Relaxed crystal structures

CaCrO3 (Pnma), relaxed in PBEsol:
{"group": "Pnma", "cell": {"a": 5.299, "b": 7.343, "c": 5.245}, "sites": [["Ca", "4c", 0.0362, 0.25, 0.4926], ["Cr", "4a", 0, 0, 0], ["O", "4c", 0.4911, 0.25, 0.5586], ["O", "8d", 0.2143, 0.5318, 0.7137]]}

CrP2O7 (P-1), relaxed in r2SCAN+U:
{"group": "P-1", "cell": {"a": 6.072, "b": 6.135, "c": 7.695, "alpha": 103.36, "beta": 95.96, "gamma": 104.88}, "sites": [["Cr", "2i", 0.1921, 0.3643, 0.2202], ["P", "2i", 0.0515, 0.8187, 0.195], ["P", "2i", 0.2532, 0.5164, 0.6687], ["O", "2i", 0.1123, 0.256, 0.6653], ["O", "2i", 0.1173, 0.2099, 0.9784], ["O", "2i", 0.1243, 0.6821, 0.76], ["O", "2i", 0.185, 0.0714, 0.2779], ["O", "2i", 0.2053, 0.6599, 0.1669], ["O", "2i", 0.2632, 0.5214, 0.4747], ["O", "2i", 0.4896, 0.5714, 0.7816]]}
